Relaxed structures from a DFT study of these cases:
- aniline adsorbed on methylated amorphous SiO2 (a model of SiOCH), with 2.8 Si-CH3 and 1.4 OH per nm²
- the reaction OH* + aniline → NHPh* + H2O on methylated amorphous SiO2 (a model of SiOCH), with 2.8 Si-CH3 and 1.4 OH per nm²
- the reaction aniline → NHPh* + H* (by N-H scission, opening one of the surface's Si-O bonds) on methylated amorphous SiO2 (a model of SiOCH), with 2.8 Si-CH3 and 1.4 OH per nm²

They can include metastable forms and reference structures, such as a clean host or a free molecule. Learned potentials proposed many of the starting structures, and made any amorphous part.

A slab (C10H27NO56Si29), relaxed in r2SCAN+rVV10 with the first 34 atoms held:
123
Lattice="12.0481 0 0 -0.1842 12.0409 0 0 0 32.5" pbc="T T F"
H 6.495 8.504 6
H 1.397 2.37 6.221
H 5.891 4.253 6.189
H 11.44 11.547 6.236
O 0.269 11.59 6.618
O 0.771 2.226 6.933
O 8.161 3.645 7.092
H 10.634 4.226 7.212
Si 6.606 3.958 7.436
Si 6.571 8.685 7.449
Si 0.771 0.764 7.654
O 7.192 10.182 7.744
H 2.94 4.14 7.884
Si 9.444 3.98 8.027
O 5.941 2.668 8.148
O 7.549 7.546 8.092
O 5.076 8.57 8.086
O 2.237 0.405 8.21
O 6.488 5.182 8.481
O 9.145 0.083 8.704
O 11.695 0.874 8.784
O 9.067 5.368 8.81
O 3.884 10.753 8.875
O 9.703 2.679 8.951
Si 7.654 6.183 8.968
Si 7.948 10.878 9
Si 3.326 0.06 9.346
Si 10.2 1.178 9.301
Si 4.285 9.267 9.312
O 8.806 9.659 9.647
O 2.968 8.441 9.835
O 6.863 11.426 10.101
O 5.329 9.28 10.562
O 2.308 11.819 10.685
Si 3.014 4.297 9.329
O 3.006 5.891 9.474
O 4.471 1.164 9.663
Si 5.367 2.515 9.671
O 4.381 3.745 9.991
O 1.798 3.587 10.136
O 7.304 6.462 10.517
Si 2.842 7.025 10.582
O 6.531 2.624 10.813
O 10.324 1.089 10.903
Si 9.192 9.482 11.217
O 1.398 6.801 11.288
O 11.719 3.268 11.526
O 10.664 10.037 11.501
O 4.127 7.033 11.587
Si 1.287 3.322 11.651
O 9.014 7.967 11.72
Si 7.087 11.472 11.716
Si 10.461 2.338 11.925
O 9.034 3.159 11.863
Si 4.967 8.4 11.915
Si 7.576 2.413 12.042
Si 7.671 7.088 11.955
Si 1.989 0.295 12.121
O 7.934 0.848 12.064
O 8.158 10.345 12.099
O 1.954 1.93 12.206
O 0.305 11.833 12.331
O 6.402 7.961 12.518
O 1.693 4.581 12.619
O 5.852 11.281 12.741
Si 1.157 6.126 12.753
Si 11.412 10.62 12.808
O 3.973 9.258 12.858
O 7.993 5.965 13.043
O 0.256 9.37 13.312
O 2.72 11.634 13.272
O 10.763 1.835 13.412
O 11.705 6.116 13.368
O 7.068 2.762 13.54
O 1.932 7.187 13.73
H 9.218 3.894 13.753
Si 3.351 10.279 13.948
O 10.402 11.276 13.905
H 3.162 2.636 14.235
Si 1.125 8.481 14.353
Si 5.959 11.264 14.408
Si 10.334 0.743 14.536
O 9.152 4.278 14.636
H 4.016 4.909 14.622
Si 8.502 5.778 14.584
H 7.05 9.125 14.698
H 8.264 10.398 14.724
O 6.223 0.74 14.931
O 8.779 1.035 14.856
Si 7.377 1.882 14.923
O 9.717 6.811 14.948
O 2.259 9.51 14.879
O 4.514 10.739 14.943
Si 11.305 6.466 14.951
C 7.259 10.137 15.046
H 2.406 0.623 15.212
C 3.115 3.068 15.227
O 0.071 7.839 15.394
C 3.603 4.347 15.453
H 6.249 5.465 15.496
H 6.827 7.122 15.713
H 11.375 4.159 15.801
C 7.119 6.07 15.753
O 11.183 0.949 15.879
H 0.117 1.014 15.854
N 1.99 1.064 16.025
H 0.862 5.012 16.057
C 11.822 5.113 16.077
H 7.227 10.141 16.138
C 2.554 2.335 16.273
C 7.195 2.791 16.503
H 6.266 3.364 16.524
H 8.034 3.444 16.719
C 3.558 4.907 16.726
H 2.08 0.439 16.816
H 7.401 5.844 16.782
H 3.939 5.906 16.9
H 11.538 5.344 17.106
H 7.129 2.035 17.289
C 2.506 2.895 17.55
C 3.012 4.169 17.771
H 2.065 2.333 18.366
H 2.969 4.592 18.768

A slab (C10H27NO56Si29), relaxed in r2SCAN+rVV10 with the first 34 atoms held:
123
Lattice="12.0481 0 0 -0.1842 12.0409 0 0 0 32.5" pbc="T T F"
H 6.495 8.504 6
H 1.397 2.37 6.221
H 5.891 4.253 6.189
H 11.44 11.547 6.236
O 0.269 11.59 6.618
O 0.771 2.226 6.933
O 8.161 3.645 7.092
H 10.634 4.226 7.212
Si 6.606 3.958 7.436
Si 6.571 8.685 7.449
Si 0.771 0.764 7.654
O 7.192 10.182 7.744
H 2.94 4.14 7.884
Si 9.444 3.98 8.027
O 5.941 2.668 8.148
O 7.549 7.546 8.092
O 5.076 8.57 8.086
O 2.237 0.405 8.21
O 6.488 5.182 8.481
O 9.145 0.083 8.704
O 11.695 0.874 8.784
O 9.067 5.368 8.81
O 3.884 10.753 8.875
O 9.703 2.679 8.951
Si 7.654 6.183 8.968
Si 7.948 10.878 9
Si 3.326 0.06 9.346
Si 10.2 1.178 9.301
Si 4.285 9.267 9.312
O 8.806 9.659 9.647
O 2.968 8.441 9.835
O 6.863 11.426 10.101
O 5.329 9.28 10.562
O 2.308 11.819 10.685
Si 3.011 4.292 9.33
O 3.01 5.886 9.475
O 4.472 1.164 9.66
Si 5.367 2.513 9.671
O 4.38 3.743 10
O 1.795 3.582 10.133
O 7.307 6.451 10.522
Si 2.843 7.025 10.577
O 6.527 2.621 10.82
O 10.322 1.085 10.903
Si 9.202 9.472 11.212
O 1.402 6.801 11.284
O 11.714 3.264 11.525
O 10.682 10.012 11.488
Si 1.284 3.307 11.65
O 4.133 7.034 11.58
O 9.015 7.958 11.714
Si 7.094 11.461 11.715
Si 10.459 2.335 11.924
O 9.031 3.154 11.866
Si 4.972 8.406 11.916
Si 7.575 2.405 12.045
Si 7.673 7.081 11.961
Si 1.998 0.286 12.133
O 7.935 0.84 12.067
O 8.176 10.344 12.094
O 1.949 1.921 12.198
O 0.315 11.811 12.339
O 6.406 7.962 12.514
O 1.683 4.573 12.609
Si 1.157 6.118 12.743
O 5.864 11.255 12.741
Si 11.426 10.592 12.799
O 3.977 9.242 12.87
H 4.491 4.703 12.994
O 7.993 5.974 13.064
O 0.258 9.341 13.316
O 2.743 11.617 13.258
O 10.764 1.822 13.41
O 11.706 6.12 13.354
O 7.067 2.75 13.542
H 9.188 3.902 13.749
O 1.945 7.166 13.727
H 4.123 2.503 13.871
N 4.491 5.136 13.905
H 4.138 6.08 13.861
O 10.383 11.239 13.876
Si 3.357 10.28 13.958
Si 1.141 8.466 14.358
Si 5.978 11.229 14.409
Si 10.331 0.698 14.496
O 9.148 4.277 14.638
Si 8.503 5.785 14.605
H 7.073 9.089 14.685
H 8.284 10.363 14.725
C 3.858 2.977 14.81
O 6.259 0.703 14.928
O 8.801 1.052 14.866
Si 7.377 1.873 14.926
C 3.978 4.366 14.935
Si 11.317 6.458 14.941
O 9.735 6.809 14.949
O 2.274 9.489 14.879
O 4.535 10.714 14.947
C 7.278 10.1 15.04
O 0.097 7.813 15.402
H 6.288 5.501 15.601
H 11.348 4.147 15.72
O 11.303 0.754 15.787
H 3.341 1.134 15.755
C 7.175 6.089 15.826
H 6.898 7.146 15.802
C 3.414 2.209 15.875
H 0.864 4.941 15.998
C 11.828 5.073 16.034
H 7.24 10.095 16.132
C 3.641 4.961 16.16
H 11.39 1.582 16.263
H 3.735 6.037 16.271
C 7.186 2.782 16.504
H 6.256 3.353 16.515
H 8.02 3.441 16.725
H 7.51 5.862 16.84
C 3.082 2.802 17.09
H 11.556 5.277 17.073
C 3.202 4.182 17.221
H 7.112 2.028 17.292
H 2.743 2.197 17.922
H 2.95 4.662 18.16

A slab (C10H27NO56Si29), relaxed in r2SCAN+rVV10 with the first 34 atoms held:
123
Lattice="12.0481 0 0 -0.1842 12.0409 0 0 0 32.5" pbc="T T F"
H 6.495 8.504 6
H 1.397 2.37 6.221
H 5.891 4.253 6.189
H 11.44 11.547 6.236
O 0.269 11.59 6.618
O 0.771 2.226 6.933
O 8.161 3.645 7.092
H 10.634 4.226 7.212
Si 6.606 3.958 7.436
Si 6.571 8.685 7.449
Si 0.771 0.764 7.654
O 7.192 10.182 7.744
H 2.94 4.14 7.884
Si 9.444 3.98 8.027
O 5.941 2.668 8.148
O 7.549 7.546 8.092
O 5.076 8.57 8.086
O 2.237 0.405 8.21
O 6.488 5.182 8.481
O 9.145 0.083 8.704
O 11.695 0.874 8.784
O 9.067 5.368 8.81
O 3.884 10.753 8.875
O 9.703 2.679 8.951
Si 7.654 6.183 8.968
Si 7.948 10.878 9
Si 3.326 0.06 9.346
Si 10.2 1.178 9.301
Si 4.285 9.267 9.312
O 8.806 9.659 9.647
O 2.968 8.441 9.835
O 6.863 11.426 10.101
O 5.329 9.28 10.562
O 2.308 11.819 10.685
Si 3.014 4.297 9.329
O 3.006 5.891 9.473
O 4.471 1.164 9.663
Si 5.367 2.515 9.671
O 4.382 3.745 9.991
O 1.799 3.587 10.136
O 7.304 6.462 10.517
Si 2.842 7.025 10.581
O 6.531 2.624 10.814
O 10.324 1.089 10.903
Si 9.192 9.482 11.217
O 1.398 6.8 11.287
O 11.718 3.269 11.525
O 10.663 10.038 11.501
O 4.127 7.032 11.586
Si 1.286 3.322 11.651
O 9.014 7.967 11.719
Si 7.087 11.471 11.716
Si 10.461 2.339 11.925
O 9.033 3.158 11.864
Si 4.967 8.399 11.915
Si 7.575 2.412 12.043
Si 7.672 7.087 11.955
Si 1.989 0.295 12.121
O 7.933 0.847 12.065
O 8.157 10.343 12.099
O 1.954 1.93 12.205
O 0.306 11.832 12.333
O 6.402 7.96 12.518
O 1.691 4.581 12.619
O 5.851 11.28 12.741
Si 1.156 6.126 12.752
Si 11.411 10.62 12.808
O 3.972 9.257 12.858
O 7.997 5.963 13.041
O 0.253 9.369 13.313
O 2.721 11.634 13.272
O 10.766 1.836 13.411
O 11.704 6.118 13.365
O 7.067 2.762 13.541
O 1.931 7.187 13.729
H 9.219 3.89 13.753
Si 3.351 10.278 13.947
O 10.401 11.277 13.905
H 3.16 2.622 14.229
Si 1.124 8.48 14.353
Si 5.96 11.261 14.408
Si 10.336 0.745 14.536
O 9.154 4.276 14.636
H 4.027 4.89 14.618
Si 8.502 5.774 14.583
H 7.068 9.126 14.676
H 8.267 10.411 14.742
O 6.226 0.737 14.931
O 8.781 1.04 14.856
Si 7.377 1.882 14.925
O 2.258 9.51 14.877
O 4.515 10.737 14.943
Si 11.306 6.464 14.95
O 9.717 6.807 14.951
C 7.26 10.135 15.044
H 2.395 0.611 15.203
C 3.117 3.053 15.221
C 3.611 4.33 15.449
O 0.071 7.838 15.395
H 6.259 5.43 15.499
C 7.111 6.065 15.743
H 6.79 7.106 15.67
H 11.395 4.151 15.781
O 11.186 0.95 15.879
H 0.121 1.011 15.854
N 1.983 1.052 16.018
H 0.87 5.02 16.057
C 11.828 5.108 16.07
H 7.212 10.119 16.136
C 2.553 2.321 16.267
C 7.192 2.787 16.506
H 6.253 3.341 16.537
H 8.021 3.456 16.719
C 3.57 4.888 16.722
H 2.073 0.426 16.808
H 7.393 5.877 16.78
H 3.956 5.884 16.897
H 11.533 5.324 17.099
H 7.149 2.028 17.29
C 2.508 2.88 17.544
C 3.02 4.151 17.767
H 2.065 2.319 18.36
H 2.979 4.572 18.764

A slab (C10H27NO56Si29), relaxed in r2SCAN+rVV10 with the first 34 atoms held:
123
Lattice="12.0481 0 0 -0.1842 12.0409 0 0 0 32.5" pbc="T T F"
H 6.495 8.504 6
H 1.397 2.37 6.221
H 5.891 4.253 6.189
H 11.44 11.547 6.236
O 0.269 11.59 6.618
O 0.771 2.226 6.933
O 8.161 3.645 7.092
H 10.634 4.226 7.212
Si 6.606 3.958 7.436
Si 6.571 8.685 7.449
Si 0.771 0.764 7.654
O 7.192 10.182 7.744
H 2.94 4.14 7.884
Si 9.444 3.98 8.027
O 5.941 2.668 8.148
O 7.549 7.546 8.092
O 5.076 8.57 8.086
O 2.237 0.405 8.21
O 6.488 5.182 8.481
O 9.145 0.083 8.704
O 11.695 0.874 8.784
O 9.067 5.368 8.81
O 3.884 10.753 8.875
O 9.703 2.679 8.951
Si 7.654 6.183 8.968
Si 7.948 10.878 9
Si 3.326 0.06 9.346
Si 10.2 1.178 9.301
Si 4.285 9.267 9.312
O 8.806 9.659 9.647
O 2.968 8.441 9.835
O 6.863 11.426 10.101
O 5.329 9.28 10.562
O 2.308 11.819 10.685
Si 3.014 4.296 9.332
O 3.011 5.891 9.471
O 4.474 1.163 9.663
Si 5.368 2.515 9.672
O 4.382 3.744 9.99
O 1.8 3.599 10.152
O 7.31 6.463 10.519
Si 2.853 7.024 10.58
O 6.537 2.633 10.813
O 10.326 1.084 10.904
Si 9.207 9.48 11.208
O 1.412 6.795 11.295
O 10.695 10.012 11.453
O 11.727 3.255 11.55
O 4.138 7.033 11.584
Si 1.298 3.311 11.668
O 9.021 7.969 11.721
Si 7.095 11.465 11.714
Si 10.47 2.322 11.939
O 9.047 3.152 11.875
Si 4.969 8.404 11.919
Si 7.582 2.414 12.039
Si 7.675 7.096 11.954
Si 2.006 0.293 12.132
O 7.929 0.848 12.059
O 8.187 10.356 12.091
O 1.969 1.927 12.213
O 0.317 11.825 12.329
O 6.409 7.969 12.518
O 1.688 4.572 12.644
O 5.865 11.258 12.742
Si 1.166 6.117 12.753
Si 11.437 10.592 12.763
O 3.971 9.246 12.869
O 8.006 5.977 13.047
O 0.286 9.341 13.264
O 2.739 11.618 13.26
O 10.767 1.8 13.423
O 11.707 6.136 13.362
O 7.088 2.763 13.546
H 9.215 3.885 13.743
O 1.94 7.162 13.749
O 10.386 11.202 13.848
Si 3.358 10.286 13.956
Si 1.148 8.479 14.328
Si 5.968 11.249 14.409
Si 10.333 0.662 14.495
O 9.203 4.293 14.619
Si 8.518 5.776 14.58
H 8.27 10.353 14.67
O 8.779 0.983 14.809
H 7.028 9.113 14.792
O 6.221 0.733 14.92
Si 7.396 1.848 14.904
Si 11.316 6.483 14.938
O 2.261 9.506 14.882
O 4.533 10.715 14.95
O 9.726 6.816 14.972
C 7.277 10.142 15.056
O 0.069 7.874 15.384
H 6.248 5.482 15.453
O 11.252 0.794 15.804
H 11.458 4.181 15.793
C 7.132 6.045 15.755
H 6.87 7.105 15.767
H 0.906 5.088 16.077
C 11.863 5.15 16.079
H 7.3 10.221 16.145
H 11.287 11.98 16.251
C 7.289 2.745 16.5
H 6.388 3.355 16.564
H 8.16 3.365 16.693
H 7.398 5.754 16.772
H 11.838 9.641 16.81
H 11.55 5.369 17.103
H 9.97 8.31 17.144
N 11.503 10.494 17.243
H 7.226 1.979 17.277
C 9.545 9.115 17.732
C 10.25 10.309 17.877
H 0.161 10.856 17.871
H 7.76 8.036 18.202
C 8.298 8.968 18.323
C 9.683 11.359 18.601
H 10.4 0.259 18.683
C 7.737 10.006 19.058
C 8.437 11.202 19.19
H 6.764 9.888 19.518
H 8.006 12.023 19.751

A slab (C10H27NO56Si29), relaxed in r2SCAN+rVV10 with the first 34 atoms held:
123
Lattice="12.0481 0 0 -0.1842 12.0409 0 0 0 32.5" pbc="T T F"
H 6.495 8.504 6
H 1.397 2.37 6.221
H 5.891 4.253 6.189
H 11.44 11.547 6.236
O 0.269 11.59 6.618
O 0.771 2.226 6.933
O 8.161 3.645 7.092
H 10.634 4.226 7.212
Si 6.606 3.958 7.436
Si 6.571 8.685 7.449
Si 0.771 0.764 7.654
O 7.192 10.182 7.744
H 2.94 4.14 7.884
Si 9.444 3.98 8.027
O 5.941 2.668 8.148
O 7.549 7.546 8.092
O 5.076 8.57 8.086
O 2.237 0.405 8.21
O 6.488 5.182 8.481
O 9.145 0.083 8.704
O 11.695 0.874 8.784
O 9.067 5.368 8.81
O 3.884 10.753 8.875
O 9.703 2.679 8.951
Si 7.654 6.183 8.968
Si 7.948 10.878 9
Si 3.326 0.06 9.346
Si 10.2 1.178 9.301
Si 4.285 9.267 9.312
O 8.806 9.659 9.647
O 2.968 8.441 9.835
O 6.863 11.426 10.101
O 5.329 9.28 10.562
O 2.308 11.819 10.685
Si 3.012 4.292 9.33
O 3.013 5.887 9.474
O 4.472 1.164 9.66
Si 5.368 2.512 9.671
O 4.38 3.742 10.001
O 1.796 3.584 10.134
O 7.306 6.451 10.521
Si 2.845 7.025 10.576
O 6.526 2.621 10.821
O 10.322 1.085 10.903
Si 9.202 9.471 11.212
O 1.403 6.8 11.282
O 11.714 3.264 11.524
O 10.682 10.01 11.488
O 4.134 7.035 11.58
Si 1.283 3.307 11.65
O 9.015 7.957 11.714
Si 7.094 11.461 11.715
Si 10.459 2.334 11.923
O 9.031 3.154 11.865
Si 4.972 8.407 11.916
Si 7.576 2.404 12.046
Si 7.672 7.081 11.961
Si 1.997 0.286 12.133
O 7.936 0.84 12.068
O 8.176 10.343 12.094
O 1.949 1.921 12.198
O 0.314 11.811 12.338
O 6.406 7.963 12.515
O 1.682 4.572 12.611
Si 1.157 6.118 12.742
O 5.864 11.254 12.741
Si 11.426 10.592 12.798
O 3.976 9.242 12.87
H 4.507 4.685 12.968
O 7.991 5.97 13.061
O 11.705 6.125 13.348
O 0.259 9.342 13.316
O 2.741 11.617 13.259
O 10.763 1.823 13.41
O 7.07 2.75 13.544
O 1.945 7.166 13.727
H 9.188 3.9 13.753
H 4.165 6.069 13.829
H 4.134 2.49 13.862
N 4.509 5.122 13.877
O 10.382 11.239 13.875
Si 3.356 10.279 13.959
Si 1.141 8.465 14.358
Si 5.977 11.229 14.409
Si 10.331 0.697 14.496
O 9.152 4.28 14.64
Si 8.501 5.785 14.602
H 7.063 9.086 14.709
H 8.281 10.354 14.704
C 3.866 2.972 14.796
O 6.259 0.703 14.927
O 8.801 1.051 14.867
Si 7.378 1.873 14.928
C 3.991 4.361 14.911
Si 11.312 6.459 14.935
O 9.731 6.813 14.941
O 2.274 9.487 14.88
O 4.534 10.715 14.947
C 7.279 10.102 15.041
O 0.094 7.812 15.4
H 11.423 4.128 15.641
H 6.304 5.461 15.626
O 11.305 0.753 15.785
H 3.336 1.138 15.752
C 7.171 6.086 15.823
H 6.856 7.13 15.765
C 3.414 2.213 15.865
C 11.821 5.068 16.023
H 0.863 5 16.066
C 3.651 4.966 16.13
H 7.26 10.119 16.134
H 3.747 6.042 16.233
H 11.389 1.58 16.264
C 7.186 2.778 16.507
H 6.246 3.331 16.528
H 8.01 3.452 16.723
H 7.522 5.905 16.841
H 11.456 5.215 17.042
C 3.078 2.816 17.073
C 3.204 4.196 17.195
H 7.134 2.021 17.294
H 2.734 2.218 17.908
H 2.949 4.685 18.129

A slab (C10H27NO56Si29), relaxed in r2SCAN+rVV10 with the first 34 atoms held:
123
Lattice="12.0481 0 0 -0.1842 12.0409 0 0 0 32.5" pbc="T T F"
H 6.495 8.504 6
H 1.397 2.37 6.221
H 5.891 4.253 6.189
H 11.44 11.547 6.236
O 0.269 11.59 6.618
O 0.771 2.226 6.933
O 8.161 3.645 7.092
H 10.634 4.226 7.212
Si 6.606 3.958 7.436
Si 6.571 8.685 7.449
Si 0.771 0.764 7.654
O 7.192 10.182 7.744
H 2.94 4.14 7.884
Si 9.444 3.98 8.027
O 5.941 2.668 8.148
O 7.549 7.546 8.092
O 5.076 8.57 8.086
O 2.237 0.405 8.21
O 6.488 5.182 8.481
O 9.145 0.083 8.704
O 11.695 0.874 8.784
O 9.067 5.368 8.81
O 3.884 10.753 8.875
O 9.703 2.679 8.951
Si 7.654 6.183 8.968
Si 7.948 10.878 9
Si 3.326 0.06 9.346
Si 10.2 1.178 9.301
Si 4.285 9.267 9.312
O 8.806 9.659 9.647
O 2.968 8.441 9.835
O 6.863 11.426 10.101
O 5.329 9.28 10.562
O 2.308 11.819 10.685
Si 3.014 4.296 9.331
O 3.011 5.891 9.47
O 4.475 1.163 9.663
Si 5.369 2.515 9.672
O 4.382 3.743 9.99
O 1.799 3.599 10.151
O 7.309 6.464 10.518
Si 2.852 7.023 10.58
O 6.538 2.634 10.815
O 10.325 1.083 10.903
Si 9.206 9.481 11.209
O 1.411 6.794 11.294
O 10.691 10.017 11.457
O 11.728 3.251 11.551
O 4.136 7.034 11.584
Si 1.298 3.31 11.667
O 9.021 7.97 11.721
Si 7.095 11.466 11.714
Si 10.472 2.318 11.941
O 9.049 3.15 11.878
Si 4.969 8.404 11.919
Si 7.583 2.414 12.041
Si 7.675 7.096 11.953
Si 2.006 0.296 12.131
O 7.929 0.848 12.057
O 8.185 10.356 12.093
O 1.973 1.928 12.212
O 0.317 11.83 12.325
O 6.409 7.969 12.518
O 1.688 4.57 12.644
O 5.865 11.261 12.743
Si 1.166 6.115 12.753
Si 11.442 10.594 12.763
O 3.972 9.248 12.87
O 8.003 5.976 13.045
O 0.302 9.344 13.246
O 2.738 11.62 13.26
O 10.771 1.793 13.424
O 11.708 6.137 13.364
O 7.092 2.76 13.548
H 9.221 3.894 13.742
O 1.946 7.159 13.747
O 10.402 11.198 13.864
Si 3.359 10.289 13.955
Si 1.154 8.478 14.315
Si 5.968 11.249 14.41
Si 10.341 0.662 14.506
O 9.212 4.303 14.617
Si 8.518 5.782 14.578
H 7.035 9.107 14.737
H 8.27 10.361 14.7
O 8.783 0.976 14.807
O 6.228 0.73 14.927
Si 7.403 1.846 14.908
Si 11.311 6.494 14.939
O 2.262 9.507 14.88
O 9.722 6.831 14.962
C 7.268 10.126 15.05
O 4.531 10.718 14.951
O 0.067 7.889 15.37
H 6.263 5.451 15.469
H 6.837 7.1 15.727
O 11.248 0.812 15.818
H 11.459 4.197 15.808
C 7.131 6.048 15.751
H 0.899 5.116 16.099
C 11.856 5.171 16.091
H 7.261 10.165 16.141
H 11.333 12.016 16.274
C 7.299 2.748 16.5
H 6.384 3.337 16.571
H -0.116 9.722 16.603
H 8.157 3.389 16.679
H 9.803 8.743 16.731
H 7.407 5.801 16.776
H 11.532 5.396 17.109
N 11.719 10.522 17.187
H 7.264 1.987 17.284
C 9.653 9.323 17.635
H 0.495 10.79 17.71
C 10.597 10.28 18.009
H 7.799 8.376 18.118
C 8.523 9.125 18.417
C 10.387 11.041 19.159
H 11.112 11.798 19.439
C 8.314 9.876 19.568
C 9.253 10.836 19.93
H 7.431 9.717 20.174
H 9.102 11.432 20.822

A slab (C4H20O56Si29), relaxed in r2SCAN+rVV10 with the first 34 atoms held:
109
Lattice="12.0481 0 0 -0.1842 12.0409 0 0 0 32.5" pbc="T T F"
H 6.495 8.504 6
H 1.397 2.37 6.221
H 5.891 4.253 6.189
H 11.44 11.547 6.236
O 0.269 11.59 6.618
O 0.771 2.226 6.933
O 8.161 3.645 7.092
H 10.634 4.226 7.212
Si 6.606 3.958 7.436
Si 6.571 8.685 7.449
Si 0.771 0.764 7.654
O 7.192 10.182 7.744
H 2.94 4.14 7.884
Si 9.444 3.98 8.027
O 5.941 2.668 8.148
O 7.549 7.546 8.092
O 5.076 8.57 8.086
O 2.237 0.405 8.21
O 6.488 5.182 8.481
O 9.145 0.083 8.704
O 11.695 0.874 8.784
O 9.067 5.368 8.81
O 3.884 10.753 8.875
O 9.703 2.679 8.951
Si 7.654 6.183 8.968
Si 7.948 10.878 9
Si 3.326 0.06 9.346
Si 10.2 1.178 9.301
Si 4.285 9.267 9.312
O 8.806 9.659 9.647
O 2.968 8.441 9.835
O 6.863 11.426 10.101
O 5.329 9.28 10.562
O 2.308 11.819 10.685
Si 3.014 4.297 9.332
O 3.008 5.892 9.472
O 4.473 1.164 9.663
Si 5.368 2.515 9.671
O 4.384 3.745 9.99
O 1.802 3.595 10.152
O 7.306 6.465 10.516
Si 2.849 7.024 10.582
O 6.538 2.627 10.811
O 10.325 1.085 10.903
Si 9.202 9.48 11.211
O 1.409 6.794 11.295
O 11.728 3.256 11.548
O 10.683 10.025 11.468
O 4.136 7.033 11.583
Si 1.299 3.316 11.669
O 9.018 7.968 11.72
Si 7.093 11.466 11.715
Si 10.47 2.325 11.933
O 9.044 3.15 11.877
Si 4.967 8.403 11.919
Si 7.579 2.411 12.04
Si 7.672 7.092 11.953
Si 2.007 0.296 12.131
O 7.933 0.845 12.064
O 8.182 10.354 12.096
O 1.966 1.929 12.219
O 0.318 11.83 12.331
O 6.408 7.968 12.517
O 1.689 4.575 12.644
O 5.864 11.262 12.744
Si 1.161 6.122 12.758
Si 11.441 10.596 12.771
O 3.971 9.25 12.867
O 7.996 5.963 13.035
O 0.284 9.347 13.268
O 2.736 11.623 13.264
O 10.768 1.798 13.418
O 11.701 6.128 13.362
O 7.073 2.757 13.541
H 9.215 3.894 13.736
O 1.936 7.17 13.748
O 10.418 11.223 13.883
Si 3.353 10.283 13.957
Si 1.136 8.478 14.343
Si 5.966 11.244 14.411
Si 10.318 0.68 14.5
O 9.171 4.281 14.621
Si 8.501 5.772 14.575
H 7.052 9.108 14.711
H 8.274 10.37 14.719
O 8.78 1.011 14.835
O 6.229 0.726 14.928
Si 7.381 1.863 14.911
Si 11.299 6.486 14.94
O 2.254 9.513 14.881
O 4.529 10.715 14.949
O 9.708 6.813 14.951
C 7.27 10.122 15.05
H 6.233 5.459 15.439
O 0.056 7.865 15.378
C 7.103 6.048 15.732
H 6.818 7.102 15.707
H 11.421 4.179 15.788
O 11.155 0.846 15.875
H 11.957 0.334 15.988
H 0.875 5.078 16.08
C 11.832 5.145 16.077
H 7.244 10.132 16.142
C 7.243 2.766 16.499
H 6.327 3.355 16.546
H 8.095 3.409 16.697
H 7.363 5.801 16.761
H 11.517 5.364 17.1
H 7.185 2.008 17.284

A slab (C4H20O56Si29), relaxed in r2SCAN+rVV10 with the first 34 atoms held:
109
Lattice="12.0481 0 0 -0.1842 12.0409 0 0 0 32.5" pbc="T T F"
H 6.495 8.504 6
H 1.397 2.37 6.221
H 5.891 4.253 6.189
H 11.44 11.547 6.236
O 0.269 11.59 6.618
O 0.771 2.226 6.933
O 8.161 3.645 7.092
H 10.634 4.226 7.212
Si 6.606 3.958 7.436
Si 6.571 8.685 7.449
Si 0.771 0.764 7.654
O 7.192 10.182 7.744
H 2.94 4.14 7.884
Si 9.444 3.98 8.027
O 5.941 2.668 8.148
O 7.549 7.546 8.092
O 5.076 8.57 8.086
O 2.237 0.405 8.21
O 6.488 5.182 8.481
O 9.145 0.083 8.704
O 11.695 0.874 8.784
O 9.067 5.368 8.81
O 3.884 10.753 8.875
O 9.703 2.679 8.951
Si 7.654 6.183 8.968
Si 7.948 10.878 9
Si 3.326 0.06 9.346
Si 10.2 1.178 9.301
Si 4.285 9.267 9.312
O 8.806 9.659 9.647
O 2.968 8.441 9.835
O 6.863 11.426 10.101
O 5.329 9.28 10.562
O 2.308 11.819 10.685
Si 3.013 4.297 9.331
O 3.008 5.892 9.471
O 4.473 1.163 9.662
Si 5.367 2.515 9.67
O 4.382 3.744 9.99
O 1.8 3.595 10.15
O 7.307 6.465 10.516
Si 2.848 7.024 10.581
O 6.538 2.629 10.808
O 10.326 1.086 10.904
Si 9.202 9.482 11.212
O 1.406 6.795 11.292
O 10.68 10.031 11.475
O 11.729 3.256 11.551
O 4.135 7.032 11.583
Si 1.3 3.315 11.668
O 9.019 7.97 11.72
Si 7.092 11.467 11.715
Si 10.469 2.327 11.933
O 9.043 3.152 11.876
Si 4.968 8.402 11.918
Si 7.578 2.414 12.038
Si 7.675 7.092 11.952
Si 2.008 0.295 12.132
O 7.931 0.848 12.063
O 8.179 10.355 12.097
O 1.97 1.929 12.216
O 0.318 11.832 12.335
O 6.409 7.966 12.517
O 1.691 4.576 12.641
O 5.862 11.264 12.743
Si 1.159 6.121 12.755
Si 11.438 10.602 12.779
O 3.973 9.249 12.867
O 8.002 5.964 13.034
O 0.279 9.351 13.278
O 2.736 11.619 13.263
O 10.764 1.802 13.42
O 11.7 6.124 13.359
O 7.067 2.763 13.536
H 9.217 3.891 13.739
O 1.934 7.17 13.743
O 10.419 11.232 13.892
Si 3.354 10.28 13.957
Si 1.135 8.476 14.345
Si 5.963 11.249 14.41
Si 10.309 0.689 14.505
O 9.169 4.278 14.624
Si 8.502 5.771 14.576
H 7.064 9.12 14.701
H 8.277 10.391 14.729
O 8.769 1.019 14.83
O 6.219 0.732 14.924
Si 7.37 1.871 14.908
Si 11.3 6.48 14.94
O 2.257 9.506 14.88
O 4.53 10.713 14.949
O 9.71 6.808 14.956
C 7.271 10.133 15.05
H 6.231 5.463 15.434
O 0.058 7.857 15.38
C 7.1 6.053 15.727
H 6.816 7.107 15.693
H 11.433 4.167 15.772
O 11.129 0.867 15.888
H 11.938 0.369 16.012
H 0.881 5.073 16.073
C 11.838 5.133 16.069
H 7.236 10.134 16.142
C 7.229 2.775 16.496
H 6.315 3.368 16.539
H 8.083 3.413 16.699
H 7.355 5.813 16.759
H 11.52 5.341 17.093
H 7.165 2.016 17.28
